Relaxed structures: I41/a SrAu2O4(112) on P63/mmc BN(0001)

1 cell of SrAu2O4(112) on 11 of BN(0001), with [11-1] along [5-4-10]; the film is strained by +4.5% and −2.6% in the plane and −0.7% along its normal. The learned potential PET-MAD placed the film on the substrate, for up to three pairs of terminations. DFT then relaxed up to 6 Å on each side of the interface, with the rest of the substrate held and the rest of the film rigid, and the same atoms of each slab alone.

The interface (24 Au, 66 B, 66 N, 48 O and 12 Sr atoms), relaxed in r2SCAN+rVV10:
216
Lattice="-1.2511 6.5011 0 -8.758 -2.1671 0 0 0 51.84" pbc="T T F"
N -7.49 -1.444 6.756
B -8.741 -0.722 6.757
B -6.239 -0.722 6.757
B -3.737 -0.722 6.757
N -8.742 0.723 6.756
N -6.239 0.723 6.756
N -3.737 0.723 6.756
N -1.235 0.723 6.756
B -7.49 1.445 6.757
B -4.988 1.445 6.757
B -2.486 1.445 6.757
N -7.49 2.89 6.756
N -4.988 2.89 6.756
N -2.486 2.89 6.756
B -8.741 3.612 6.757
B -6.239 3.612 6.757
B -3.737 3.612 6.757
B -1.234 3.612 6.757
N -6.239 5.057 6.756
N -3.737 5.057 6.756
N -1.235 5.057 6.756
B -2.486 5.779 6.757
B -7.516 -1.454 10.08
N -8.768 -0.731 10.08
N -6.265 -0.731 10.08
N -3.763 -0.732 10.08
B -8.768 0.713 10.08
B -6.265 0.713 10.08
B -3.763 0.713 10.08
B -1.261 0.713 10.08
N -7.517 1.436 10.08
N -5.014 1.436 10.08
N -2.512 1.436 10.08
B -7.516 2.88 10.08
B -5.014 2.88 10.08
B -2.512 2.88 10.08
N -8.768 3.603 10.08
N -6.266 3.603 10.08
N -3.763 3.603 10.08
N -1.261 3.603 10.08
B -6.265 5.047 10.08
B -3.763 5.047 10.08
B -1.261 5.047 10.08
N -2.512 5.77 10.08
N -7.507 -1.445 13.448
B -8.758 -0.722 13.448
B -6.256 -0.722 13.448
B -3.753 -0.722 13.448
N -8.758 0.722 13.448
N -6.256 0.722 13.448
N -3.753 0.722 13.448
N -1.251 0.722 13.448
B -7.507 1.445 13.448
B -5.005 1.445 13.448
B -2.502 1.445 13.448
N -7.507 2.889 13.448
N -5.005 2.889 13.448
N -2.502 2.889 13.448
B -8.758 3.612 13.448
B -6.256 3.612 13.448
B -3.753 3.612 13.448
B -1.251 3.612 13.448
N -6.256 5.056 13.448
N -3.753 5.056 13.448
N -1.251 5.056 13.448
B -2.502 5.779 13.448
B -7.507 -1.445 16.684
N -8.758 -0.722 16.684
N -6.256 -0.722 16.684
N -3.753 -0.722 16.684
B -8.758 0.722 16.684
B -6.256 0.722 16.684
B -3.753 0.722 16.684
B -1.251 0.722 16.684
N -7.507 1.445 16.684
N -5.005 1.445 16.684
N -2.502 1.445 16.684
B -7.507 2.889 16.684
B -5.005 2.889 16.684
B -2.502 2.889 16.684
N -8.758 3.612 16.684
N -6.256 3.612 16.684
N -3.753 3.612 16.684
N -1.251 3.612 16.684
B -6.256 5.056 16.684
B -3.753 5.056 16.684
B -1.251 5.056 16.684
N -2.502 5.779 16.684
N -7.487 -1.443 19.973
B -8.739 -0.721 19.984
B -6.236 -0.721 19.98
B -3.733 -0.722 20.013
N -8.739 0.723 19.976
N -6.236 0.724 19.979
N -3.734 0.723 20.017
N -1.232 0.723 20.005
B -7.488 1.446 19.975
B -4.985 1.446 20.001
B -2.483 1.447 20.014
N -7.487 2.891 19.97
N -4.985 2.89 20.007
N -2.483 2.89 20.003
B -8.739 3.613 19.977
B -6.236 3.612 19.99
B -3.733 3.612 20.014
B -1.233 3.613 19.995
N -6.236 5.057 19.997
N -3.734 5.057 20.018
N -1.232 5.058 19.985
B -2.482 5.78 20.004
N -7.489 1.449 23.106
N -8.75 3.625 23.096
B -7.501 -1.443 23.2
B -8.755 0.739 23.16
B -7.502 2.895 23.159
N -1.238 3.618 23.217
B -1.233 5.047 23.227
N -8.751 -0.717 23.258
N -6.248 -0.716 23.282
B -6.247 0.735 23.269
N -6.252 3.616 23.284
B -6.247 5.062 23.311
N -3.746 -0.716 23.352
B -3.733 0.732 23.404
B -1.25 0.725 23.374
N -4.994 1.453 23.386
B -5 2.9 23.392
B -3.751 5.06 23.423
N -2.486 5.776 23.41
N -2.489 1.433 23.508
N -3.764 3.625 23.505
B -2.457 2.923 23.795
O -2.422 3.122 25.364
O -8.789 2.328 25.567
Au -0.558 2.654 26.044
O -6.268 1.078 26.205
Au -7.333 2.647 26.846
Sr -2.36 5.286 26.932
O -4.877 5.515 26.884
Au -6.824 -0.654 26.979
Sr -3.867 1.543 26.96
O -1.249 1.204 27.281
O -8.556 4.005 27.631
O -5.762 2.971 28.046
O -2.563 3.26 28.554
Au -5.624 4.893 28.595
Au -0.701 2.549 28.748
O -7.535 -0.148 28.835
O -4.266 0.302 29.187
O -2.715 5.787 29.563
O -8.874 1.671 30.156
Au -2.645 0.75 30.282
Sr -6.196 1.612 30.278
Au -3.257 4 30.288
Sr -9.013 4.26 30.288
O -6.392 4.199 30.365
O -3.809 2.215 31.008
O -1.021 1.251 31.355
O -6.478 -0.525 31.805
Au -0.822 3.174 31.919
Au -5.825 5.342 31.92
O -3.92 4.705 32.03
O -9.378 2.932 32.477
O -6.589 1.967 32.828
O -3.972 0.007 33.447
Sr -1.338 -0.11 33.567
Au -7.126 0.174 33.563
Sr -4.154 2.623 33.562
Au -7.751 3.426 33.562
O -1.516 2.509 33.684
O -7.658 -1.618 34.301
O -6.122 3.918 34.648
O -2.82 4.31 35.098
Au -4.671 -0.659 35.212
Au -0.917 3.676 35.213
O -7.77 0.872 35.323
O -4.47 1.266 35.77
O -1.681 0.301 36.121
O -9.073 2.675 36.74
Sr -8.004 -1.211 36.855
Au -2.843 1.759 36.855
Sr -6.439 2.558 36.86
Au -3.469 5.009 36.856
O -5.366 -1.324 36.977
O -4.001 3.217 37.594
O -1.214 2.252 37.941
O -6.67 0.476 38.391
Au -4.766 -0.158 38.505
Au -1.014 4.176 38.505
O -4.113 5.707 38.616
O -9.571 3.933 39.063
O -6.782 2.969 39.414
O -4.167 1.033 40
Au -7.342 1.186 40.143
Au -7.95 4.43 40.129
Sr -1.523 0.925 40.214
Sr -4.307 3.659 40.203
O -1.676 3.541 40.295
O -7.867 -0.602 40.844
O -6.303 4.933 41.137
Au -4.966 0.35 41.69
O -2.956 5.392 41.708
Au -1.08 4.793 41.826
O -7.976 1.866 41.907
O -4.866 2.276 42.276
O -2.086 1.383 42.732
O -9.267 3.94 43.175
O -5.776 -0.408 43.368
Au -3.241 2.849 43.43
Au -2.656 -0.41 43.461
Sr -8.412 -0.108 43.545
Sr -6.772 3.479 43.486
O -4.442 4.3 44.1
O -1.625 3.504 44.235
Au -4.823 0.718 44.68
O -6.573 1.519 45.029

The strained slab of I41/a SrAu2O4(112) alone (24 Au, 48 O and 12 Sr atoms), relaxed in r2SCAN+rVV10:
84
Lattice="-1.2511 6.5011 0 -8.758 -2.1671 0 0 0 33.6" pbc="T T F"
O -8.674 2.287 6.897
O -2.458 3.223 7.298
Au -0.597 2.742 7.553
O -6.253 1.07 7.8
Au -7.36 2.64 8.341
O -4.955 5.535 8.53
Au -6.831 -0.652 8.569
Sr -3.884 1.616 8.626
Sr -2.429 5.323 8.615
O -1.246 1.297 8.834
O -8.611 3.987 9.115
O -5.881 2.979 9.666
O -2.591 3.28 10.219
Au -5.697 4.897 10.231
Au -0.726 2.574 10.341
O -7.573 -0.165 10.406
O -4.312 0.303 10.835
O -2.757 5.805 11.205
O -8.905 1.67 11.786
Au -2.692 0.765 11.919
Sr -6.252 1.615 11.898
Au -3.296 4.015 11.931
Sr -9.058 4.27 11.908
O -6.446 4.203 12.006
O -3.858 2.232 12.64
O -1.071 1.267 12.987
O -6.527 -0.509 13.436
Au -4.624 -1.143 13.551
Au -0.872 3.191 13.55
O -3.97 4.722 13.661
O -9.428 2.948 14.109
O -6.639 1.984 14.46
O -4.022 0.023 15.079
Sr -1.387 -0.093 15.198
Au -7.176 0.191 15.194
Sr -4.204 2.639 15.193
Au -7.801 3.442 15.194
O -1.566 2.526 15.316
O -7.708 -1.602 15.932
O -6.172 3.935 16.279
O -2.87 4.326 16.729
Au -4.721 -0.642 16.843
Au -0.967 3.692 16.844
O -7.82 0.889 16.954
O -4.52 1.282 17.402
O -1.731 0.317 17.753
O -9.123 2.691 18.372
Sr -8.054 -1.194 18.486
Au -2.893 1.776 18.487
Sr -6.488 2.574 18.491
Au -3.519 5.026 18.487
O -5.416 -1.308 18.609
O -4.051 3.233 19.225
O -1.264 2.269 19.572
O -6.72 0.493 20.022
Au -4.816 -0.141 20.137
Au -1.064 4.192 20.136
O -4.163 5.724 20.247
O -9.62 3.95 20.695
O -6.832 2.985 21.046
O -4.217 1.049 21.631
Sr -1.573 0.941 21.846
Au -7.392 1.202 21.775
Sr -4.357 3.675 21.834
Au -8 4.446 21.76
O -1.726 3.558 21.927
O -7.917 -0.586 22.476
O -6.353 4.949 22.768
Au -5.016 0.366 23.322
O -3.006 5.409 23.34
O -8.026 1.883 23.538
Au -1.13 4.81 23.457
O -4.916 2.293 23.908
O -2.136 1.399 24.364
O -9.317 3.957 24.806
O -5.826 -0.392 24.999
Au -2.706 -0.393 25.092
Au -3.291 2.866 25.061
Sr -6.822 3.495 25.118
Sr -8.462 -0.092 25.177
O -4.492 4.317 25.732
O -1.675 3.521 25.866
Au -4.873 0.735 26.311
O -6.623 1.536 26.661
